Relaxed crystal structures

LiNiCoF6 (Cmmm), relaxed in r2SCAN+U:
{"group": "Cmmm", "cell": {"a": 6.416, "b": 6.566, "c": 9.093}, "sites": [["Li", "2a", 0, 0, 0], ["Li", "2c", 0.5, 0, 0.5], ["Co", "4k", 0, 0, 0.3308], ["Ni", "4l", 0, 0.5, 0.164], ["F", "4g", 0.3, 0, 0], ["F", "8o", 0.2919, 0, 0.3352], ["F", "4j", 0, 0.1925, 0.5], ["F", "8n", 0, 0.1974, 0.1763]]}

LiCoCrF6 (Cmmm), relaxed in r2SCAN+U:
{"group": "Cmmm", "cell": {"a": 6.453, "b": 6.663, "c": 9.158}, "sites": [["Li", "2a", 0, 0, 0], ["Li", "2c", 0.5, 0, 0.5], ["Cr", "4k", 0, 0, 0.3339], ["Co", "4l", 0, 0.5, 0.1667], ["F", "4g", 0.2988, 0, 0], ["F", "8o", 0.2955, 0, 0.3398], ["F", "4j", 0, 0.187, 0.5], ["F", "8n", 0, 0.1921, 0.1817]]}

LiCuCoF6 (Cmmm), relaxed in r2SCAN+U:
{"group": "Cmmm", "cell": {"a": 6.481, "b": 7.012, "c": 8.772}, "sites": [["Li", "2a", 0, 0, 0], ["Li", "2c", 0.5, 0, 0.5], ["Co", "4k", 0, 0, 0.3264], ["Cu", "4l", 0, 0.5, 0.1669], ["F", "4g", 0.3073, 0, 0], ["F", "8o", 0.302, 0, 0.3307], ["F", "4j", 0, 0.1801, 0.5], ["F", "8n", 0, 0.1882, 0.1787]]}

CuCoMnF6 (C2/c), relaxed in r2SCAN+U:
{"group": "C2/c", "cell": {"a": 5.437, "b": 8.846, "c": 8.833, "beta": 86.37}, "sites": [["Mn", "4e", 0, 0.3322, 0.25], ["Cu", "4a", 0, 0, 0], ["Co", "4e", 0, 0.6687, 0.25], ["F", "8f", 0.1519, 0.4943, 0.8694], ["F", "8f", 0.1481, 0.162, 0.8733], ["F", "8f", 0.1589, 0.1596, 0.3747]]}

CuCoMnF6 (P21), relaxed in r2SCAN+U:
{"group": "P2_1", "cell": {"a": 5.224, "b": 9.253, "c": 4.383, "beta": 92.16}, "sites": [["Cu", "2a", 0.2525, 0, -0.0001], ["Mn", "2a", 0.2314, 0.3334, 0.5173], ["Co", "2a", 0.2672, 0.6657, 0.4819], ["F", "2a", 0.5687, 0.0005, 0.2533], ["F", "2a", 0.9301, 0.0042, 0.7517], ["F", "2a", 0.1084, 0.8435, 0.2393], ["F", "2a", 0.4021, 0.1531, 0.7584], ["F", "2a", 0.0464, 0.1727, 0.2736], ["F", "2a", 0.4419, 0.821, 0.7278]]}

CuCoMnF6 (Pc), relaxed in r2SCAN+U:
{"group": "Pn", "cell": {"a": 4.698, "b": 4.721, "c": 9.728, "beta": 87.97}, "sites": [["Cu", "2a", 0, 0.2534, 0], ["Mn", "2a", -0.0001, 0.2344, 0.3339], ["Co", "2a", 0.0038, 0.2631, 0.6653], ["F", "2a", 0.3, 0.5406, 0.0001], ["F", "2a", 0.7059, 0.9591, 0.0043], ["F", "2a", 0.3125, 0.5316, 0.3234], ["F", "2a", 0.6852, 0.9254, 0.339], ["F", "2a", 0.31, 0.5626, 0.6579], ["F", "2a", 0.7017, 0.9748, 0.6706]]}

NiCoMnF6 (P42nm), relaxed in r2SCAN+U:
{"group": "P4_2nm", "cell": {"a": 4.751, "c": 9.574}, "sites": [["Ni", "2a", 0, 0, 0], ["Mn", "2a", 0, 0, 0.3334], ["Co", "2a", 0, 0, 0.6659], ["F", "4c", 0.2986, 0.2986, 0.0037], ["F", "4c", 0.3116, 0.3116, 0.3357], ["F", "4c", 0.3018, 0.3018, 0.6596]]}

NiCoMnF6 (Cmmm), relaxed in r2SCAN+U:
{"group": "Cmmm", "cell": {"a": 6.726, "b": 6.713, "c": 9.576}, "sites": [["Mn", "2a", 0, 0, 0], ["Mn", "2c", 0.5, 0, 0.5], ["Co", "4k", 0, 0, 0.3312], ["Ni", "4l", 0, 0.5, 0.1654], ["F", "4g", 0.3123, 0, 0], ["F", "8o", 0.3021, 0, 0.3256], ["F", "4j", 0, 0.1891, 0.5], ["F", "8n", 0, 0.2018, 0.1698]]}
